Relaxed structures: Zn0.5Cd0.5Te/Zn0.625Cd0.375Te on Zn0.5Cd0.5Te(001)

Each layer is strained to the substrate's lattice, and an alloy is one quasirandom cell.

Bulk Zn0.625Cd0.375Te, strained in its (001) plane (Zn0.625Cd0.375Te), relaxed in r2SCAN+rVV10:
{"group": "Pm", "cell": {"a": 8.919, "b": 8.919, "c": 12.371, "beta": 90.0}, "sites": [["Cd", "1a", 0.4933, 0, 0.5583], ["Cd", "1b", 0.0062, 0.5, 0.5576], ["Cd", "1b", 0.4922, 0.5, 0.5577], ["Cd", "1b", 0.498, 0.5, 0.0669], ["Cd", "2c", 0.754, 0.2451, 0.818], ["Te", "1a", 0.2368, 0, 0.6929], ["Te", "1a", 0.2498, 0, 0.1873], ["Te", "1a", 0.7502, 0, 0.1831], ["Te", "1a", 0.7618, 0, 0.677], ["Te", "1b", 0.2388, 0.5, 0.1967], ["Te", "1b", 0.2491, 0.5, 0.7035], ["Te", "1b", 0.7492, 0.5, 0.6871], ["Te", "1b", 0.7632, 0.5, 0.1924], ["Te", "2c", 0.002, 0.2378, 0.4299], ["Te", "2c", 0.0106, 0.2499, 0.9496], ["Te", "2c", 0.4884, 0.2375, 0.94], ["Te", "2c", 0.4996, 0.2498, 0.4198], ["Zn", "1a", 0.0034, 0, 0.0672], ["Zn", "1a", 0.0054, 0, 0.5577], ["Zn", "1a", 0.4963, 0, 0.0669], ["Zn", "1b", 0.0048, 0.5, 0.0677], ["Zn", "2c", 0.2444, 0.2452, 0.8175], ["Zn", "2c", 0.2462, 0.2452, 0.3081], ["Zn", "2c", 0.7554, 0.2455, 0.3072]]}

A superlattice of the two layers (19 Cd, 48 Te and 29 Zn atoms), relaxed in r2SCAN:
96
Lattice="8.9194 0 0 0 8.9194 0 0 0 37.4575" pbc="T T T"
Zn 0.015 0.032 0.784
Cd 4.441 0.017 0.791
Cd 4.435 4.441 0.786
Cd 0.019 4.452 0.779
Te 6.799 0.088 2.342
Te 2.117 0 2.406
Te 6.689 4.363 2.464
Te 2.225 4.47 2.533
Zn 2.189 2.193 3.937
Zn 6.734 2.184 3.954
Zn 2.181 6.735 3.956
Cd 6.726 6.724 3.995
Te 4.455 2.122 5.357
Te 0.01 2.226 5.478
Te 4.335 6.801 5.488
Te 0.119 6.689 5.608
Zn 0.043 0.041 7.012
Zn 4.412 0.048 7
Zn 0.05 4.414 7.018
Cd 4.419 4.418 7.007
Te 6.686 0.006 8.401
Te 2.228 0.108 8.533
Te 6.802 4.463 8.521
Te 2.123 4.347 8.651
Zn 2.184 2.183 10.177
Cd 6.727 2.19 10.18
Cd 2.193 6.727 10.176
Cd 6.741 6.74 10.178
Te 4.345 2.224 11.692
Te 0.111 2.12 11.819
Te 4.465 6.683 11.826
Te 0.009 6.802 11.952
Zn 0.053 0.048 13.47
Cd 4.415 0.042 13.472
Cd 0.048 4.418 13.464
Cd 4.402 4.405 13.471
Te 6.801 0.122 14.981
Te 2.122 0.009 15.128
Te 6.687 4.329 15.104
Te 2.223 4.455 15.254
Zn 6.733 2.181 16.637
Zn 2.183 6.732 16.649
Cd 6.724 6.724 16.583
Zn 2.188 2.19 16.672
Te 4.472 2.113 18.066
Te 4.374 6.793 18.135
Te 8.909 2.227 18.187
Te 0.075 6.688 18.25
Zn 0.006 0.012 19.681
Zn 4.455 0.012 19.676
Zn 0.011 4.446 19.693
Cd 4.461 4.432 19.682
Te 2.23 0.019 21.148
Te 6.694 -0.001 21.154
Te 2.126 4.443 21.267
Te 6.803 4.457 21.271
Zn 2.199 6.733 22.648
Zn 2.198 2.187 22.682
Zn 6.737 2.187 22.691
Zn 6.738 6.729 22.689
Te 4.451 2.226 24.083
Te 4.445 6.692 24.069
Te 0.025 2.12 24.206
Te 0.033 6.8 24.192
Cd 0.06 4.463 25.788
Cd 4.384 4.463 25.791
Zn 0.053 8.917 25.796
Cd 4.397 8.915 25.801
Te 6.796 8.918 27.276
Te 6.682 4.46 27.394
Te 2.114 0 27.482
Te 2.22 4.46 27.608
Zn 2.181 2.19 29.034
Cd 6.728 2.189 29.028
Zn 2.181 6.73 29.032
Cd 6.728 6.731 29.027
Te 4.359 6.8 30.546
Te 4.358 2.123 30.551
Te 0.096 2.232 30.673
Te 0.095 6.689 30.668
Zn 4.423 -0.001 32.121
Zn 0.05 4.463 32.146
Cd 4.439 4.464 32.13
Zn 0.037 8.918 32.128
Te 2.231 8.911 33.636
Te 6.693 8.918 33.562
Te 6.807 4.466 33.683
Te 2.134 4.472 33.758
Zn 2.202 2.189 35.127
Zn 6.737 2.191 35.096
Zn 6.736 6.735 35.116
Zn 2.199 6.735 35.172
Te 4.469 2.228 36.508
Te 4.479 6.692 36.548
Te 0.01 2.129 36.628
Te 8.912 6.808 36.669
